Relaxed structures from a DFT study of CHCHCC adsorbed on Al/Co-terminated CoAl(110)

They can include metastable forms and reference structures, such as a clean host or a free molecule. Learned potentials proposed many of the starting structures, and made any amorphous part.

A slab (Al32C4Co32H2), relaxed in rev-vdW-DF2 with the first 32 atoms held:
70
Lattice="9.8332 0 0 -3.2777 9.2708 0 0 0 22.5" pbc="T T F"
Al 0 0 6
Co 2.458 0 6
Al 4.917 0 6
Co 7.375 0 6
Co -0.819 2.318 6
Al 1.639 2.318 6
Co 4.097 2.318 6
Al 6.555 2.318 6
Al -1.639 4.635 6
Co 0.819 4.635 6
Al 3.278 4.635 6
Co 5.736 4.635 6
Co -2.458 6.953 6
Al 0 6.953 6
Co 2.458 6.953 6
Al 4.917 6.953 6
Co 0.819 1.159 8.007
Al 3.278 1.159 8.007
Co 5.736 1.159 8.007
Al 8.194 1.159 8.007
Al 0 3.477 8.007
Co 2.458 3.477 8.007
Al 4.917 3.477 8.007
Co 7.375 3.477 8.007
Co -0.819 5.794 8.007
Al 1.639 5.794 8.007
Co 4.097 5.794 8.007
Al 6.555 5.794 8.007
Al -1.639 8.112 8.007
Co 0.819 8.112 8.007
Al 3.278 8.112 8.007
Co 5.736 8.112 8.007
Co 2.436 0.004 10.009
Co -0.802 2.313 10.009
Al 1.632 2.3 10.014
Co 4.094 2.322 9.988
Al 6.561 2.311 10.003
Al -1.635 4.64 10.007
Co 0.835 4.627 10.024
Al 3.295 4.654 9.979
Co 5.732 4.65 10.007
Co 2.468 6.942 10.012
Al 4.916 6.95 10.036
Al -0.01 6.953 10.008
Co 7.365 6.958 10.008
Al 1.642 9.269 10.007
Co 4.104 9.258 9.997
Al 0.002 0 10.054
Co 5.76 1.138 11.934
Co 2.587 3.432 11.88
Co 7.398 3.467 11.911
Co -0.824 5.784 11.933
Co 0.821 8.115 11.914
Co 5.722 8.085 11.967
Al 3.329 1.121 12.126
Co 0.888 1.242 12.082
Al 8.198 1.153 12.088
Al 5.016 3.426 12.12
Co 4.051 5.688 12.062
Al 6.558 5.772 12.149
Al 1.569 5.852 12.135
Al -1.633 8.124 12.144
Al 3.267 8.09 12.138
Al -0.017 3.488 12.186
C 3.063 4.777 13.329
C 2.196 3.871 13.749
C 0.692 1.97 13.861
H 0.012 1.427 14.536
C 1.31 3.062 14.487
H 1.108 3.299 15.539

A slab (Al32C4Co32H2), relaxed in rev-vdW-DF2 with the first 32 atoms held:
70
Lattice="9.8332 0 0 -3.2777 9.2708 0 0 0 22.5" pbc="T T F"
Al 0 0 6
Co 2.458 0 6
Al 4.917 0 6
Co 7.375 0 6
Co -0.819 2.318 6
Al 1.639 2.318 6
Co 4.097 2.318 6
Al 6.555 2.318 6
Al -1.639 4.635 6
Co 0.819 4.635 6
Al 3.278 4.635 6
Co 5.736 4.635 6
Co -2.458 6.953 6
Al 0 6.953 6
Co 2.458 6.953 6
Al 4.917 6.953 6
Co 0.819 1.159 8.007
Al 3.278 1.159 8.007
Co 5.736 1.159 8.007
Al 8.194 1.159 8.007
Al 0 3.477 8.007
Co 2.458 3.477 8.007
Al 4.917 3.477 8.007
Co 7.375 3.477 8.007
Co -0.819 5.794 8.007
Al 1.639 5.794 8.007
Co 4.097 5.794 8.007
Al 6.555 5.794 8.007
Al -1.639 8.112 8.007
Co 0.819 8.112 8.007
Al 3.278 8.112 8.007
Co 5.736 8.112 8.007
Al 4.924 0.001 10.025
Co 7.375 0.001 9.997
Al 9.823 0.009 10.03
Co -0.799 2.303 10.011
Al 1.645 2.316 10.017
Co 4.1 2.314 10.003
Al 6.564 2.318 10.007
Co 0.809 4.637 10.009
Al 3.286 4.637 10.017
Co 5.743 4.632 9.998
Al 8.195 4.629 10.025
Co -2.455 6.943 9.995
Al 4.909 6.947 9.993
Al 0 6.955 10.01
Co 2.444 6.963 10.012
Co -0.817 9.268 10.014
Co 5.772 1.184 11.933
Co 2.474 3.477 11.93
Co 7.377 3.451 11.938
Co 4.13 5.809 11.942
Co 5.678 8.053 11.918
Co 0.877 1.222 12.042
Co -0.717 5.813 12.027
Al -1.784 8.134 12.012
Co 0.847 8.067 12.015
Al 8.235 1.135 12.144
Al 3.335 1.154 12.122
Al -0.013 3.488 12.103
Al 4.926 3.492 12.144
Al 1.721 5.746 12.127
Al 6.583 5.772 12.129
Al 3.271 8.118 12.14
C -0.432 7.062 13.315
C -0.307 8.316 13.686
C 1.797 1.192 13.767
C 2.58 0.233 14.395
H 1.59 2.055 14.414
H 2.938 0.368 15.423

A slab (Al32C4Co32H2), relaxed in rev-vdW-DF2 with the first 32 atoms held:
70
Lattice="9.8332 0 0 -3.2777 9.2708 0 0 0 22.5" pbc="T T F"
Al 0 0 6
Co 2.458 0 6
Al 4.917 0 6
Co 7.375 0 6
Co -0.819 2.318 6
Al 1.639 2.318 6
Co 4.097 2.318 6
Al 6.555 2.318 6
Al -1.639 4.635 6
Co 0.819 4.635 6
Al 3.278 4.635 6
Co 5.736 4.635 6
Co -2.458 6.953 6
Al 0 6.953 6
Co 2.458 6.953 6
Al 4.917 6.953 6
Co 0.819 1.159 8.007
Al 3.278 1.159 8.007
Co 5.736 1.159 8.007
Al 8.194 1.159 8.007
Al 0 3.477 8.007
Co 2.458 3.477 8.007
Al 4.917 3.477 8.007
Co 7.375 3.477 8.007
Co -0.819 5.794 8.007
Al 1.639 5.794 8.007
Co 4.097 5.794 8.007
Al 6.555 5.794 8.007
Al -1.639 8.112 8.007
Co 0.819 8.112 8.007
Al 3.278 8.112 8.007
Co 5.736 8.112 8.007
Co 7.381 0.003 9.997
Al 1.641 2.318 10.016
Co 4.076 2.318 10.034
Al 6.537 2.304 9.983
Co 9.009 2.301 9.973
Co 0.821 4.639 10.002
Al 3.301 4.634 10.005
Co 5.737 4.634 9.99
Al 8.172 4.649 10.009
Co -2.44 6.948 10.023
Al 0.001 6.938 10.028
Co 2.469 6.954 9.982
Al 4.932 6.962 9.988
Co -0.815 9.265 10.047
Al 0.007 0.008 10.051
Al 1.639 9.25 10.057
Co 7.284 3.416 11.895
Al -0.21 3.491 11.927
Co 4.187 5.842 11.907
Co 5.714 8.079 11.946
Co 5.772 1.184 11.952
Co 2.477 3.475 12.019
Al 1.828 5.793 12.029
Al 8.224 1.135 12.141
Co 0.939 1.268 12.09
Al 4.896 3.492 12.149
Co -0.831 5.837 12.085
Co 0.763 7.941 12.062
Al 3.277 8.137 12.127
Al -1.714 8.15 12.122
Al 3.377 1.077 12.15
Al 6.582 5.767 12.154
C 1.162 2.657 13.29
C 1.161 3.985 13.472
C 0.432 6.494 13.491
C 0.296 5.103 13.879
H 0.124 7.175 14.294
H -0.31 4.891 14.769

A slab (Al32C4Co32H2), relaxed in rev-vdW-DF2 with the first 32 atoms held:
70
Lattice="9.8332 0 0 -3.2777 9.2708 0 0 0 22.5" pbc="T T F"
Al 0 0 6
Co 2.458 0 6
Al 4.917 0 6
Co 7.375 0 6
Co -0.819 2.318 6
Al 1.639 2.318 6
Co 4.097 2.318 6
Al 6.555 2.318 6
Al -1.639 4.635 6
Co 0.819 4.635 6
Al 3.278 4.635 6
Co 5.736 4.635 6
Co -2.458 6.953 6
Al 0 6.953 6
Co 2.458 6.953 6
Al 4.917 6.953 6
Co 0.819 1.159 8.007
Al 3.278 1.159 8.007
Co 5.736 1.159 8.007
Al 8.194 1.159 8.007
Al 0 3.477 8.007
Co 2.458 3.477 8.007
Al 4.917 3.477 8.007
Co 7.375 3.477 8.007
Co -0.819 5.794 8.007
Al 1.639 5.794 8.007
Co 4.097 5.794 8.007
Al 6.555 5.794 8.007
Al -1.639 8.112 8.007
Co 0.819 8.112 8.007
Al 3.278 8.112 8.007
Co 5.736 8.112 8.007
Al 0.005 0.012 10.009
Al 4.926 0.005 10.009
Al 1.656 2.319 10.004
Co 4.109 2.316 10
Al 6.56 2.315 10.036
Co 9.007 2.329 10.002
Al 3.266 4.629 9.989
Co 5.731 4.616 9.982
Al 8.187 4.637 10.032
Co 0.793 4.653 10.019
Co 2.446 6.954 9.996
Al 4.896 6.955 10.015
Co 7.371 6.955 10.014
Co -0.81 9.268 9.989
Co 4.124 9.264 10.023
Al -0.004 6.949 10.054
Co 5.737 1.144 11.948
Co 0.833 1.175 11.914
Co 2.489 3.502 11.928
Co 4.022 5.749 11.909
Co 0.854 8.151 11.947
Al 6.407 5.734 11.984
Co 5.74 8.143 12.02
Al -1.564 8.186 12.048
Al 8.187 1.197 12.119
Al 0.094 3.423 12.065
Co 7.425 3.556 12.067
Al 1.627 5.804 12.134
Al 3.276 8.106 12.118
Al 3.284 1.192 12.161
Al 4.932 3.452 12.164
Co -0.845 5.731 12.152
C 6.699 7.365 13.325
C -1.386 4.204 13.586
C -2.144 6.518 13.578
H -0.727 3.529 14.178
C -1.338 5.514 14.165
H -0.683 5.75 15.011

A slab (Al32C4Co32H2), relaxed in rev-vdW-DF2 with the first 32 atoms held:
70
Lattice="9.8332 0 0 -3.2777 9.2708 0 0 0 22.5" pbc="T T F"
Al 0 0 6
Co 2.458 0 6
Al 4.917 0 6
Co 7.375 0 6
Co -0.819 2.318 6
Al 1.639 2.318 6
Co 4.097 2.318 6
Al 6.555 2.318 6
Al -1.639 4.635 6
Co 0.819 4.635 6
Al 3.278 4.635 6
Co 5.736 4.635 6
Co -2.458 6.953 6
Al 0 6.953 6
Co 2.458 6.953 6
Al 4.917 6.953 6
Co 0.819 1.159 8.007
Al 3.278 1.159 8.007
Co 5.736 1.159 8.007
Al 8.194 1.159 8.007
Al 0 3.477 8.007
Co 2.458 3.477 8.007
Al 4.917 3.477 8.007
Co 7.375 3.477 8.007
Co -0.819 5.794 8.007
Al 1.639 5.794 8.007
Co 4.097 5.794 8.007
Al 6.555 5.794 8.007
Al -1.639 8.112 8.007
Co 0.819 8.112 8.007
Al 3.278 8.112 8.007
Co 5.736 8.112 8.007
Al 0.004 0 10.021
Co 2.455 0 9.995
Al 4.927 0.011 9.987
Co -0.809 2.297 10.027
Al 1.619 2.328 10.023
Co 4.096 2.327 9.996
Al 6.556 2.306 10.035
Co 0.808 4.64 9.992
Co 5.74 4.623 9.998
Al 8.187 4.629 10.014
Al 3.276 4.651 9.987
Al -0.003 6.947 10.005
Al 4.922 6.944 10.022
Co -2.455 6.951 9.994
Co 2.455 6.977 10.029
Co 4.091 9.258 10.04
Co 2.453 3.575 11.911
Co 4.083 5.749 11.931
Co -0.843 5.803 11.936
Co 5.763 8.114 11.932
Co 0.818 8.198 11.936
Co 5.64 1.097 12.018
Al 3.19 1.292 11.999
Co 7.37 3.473 11.954
Co 0.823 1.147 12.075
Al 8.163 1.154 12.123
Al -0.011 3.505 12.103
Al 1.623 5.838 12.113
Al 6.534 5.79 12.13
Al -1.628 8.118 12.114
Al 4.919 3.467 12.151
Al 3.402 8.018 12.305
C 2.062 8.926 13.399
C 0.762 9.236 13.551
C 1.754 0.884 13.756
C 2.976 0.523 14.331
H 1.064 1.343 14.479
H 3.183 0.774 15.379
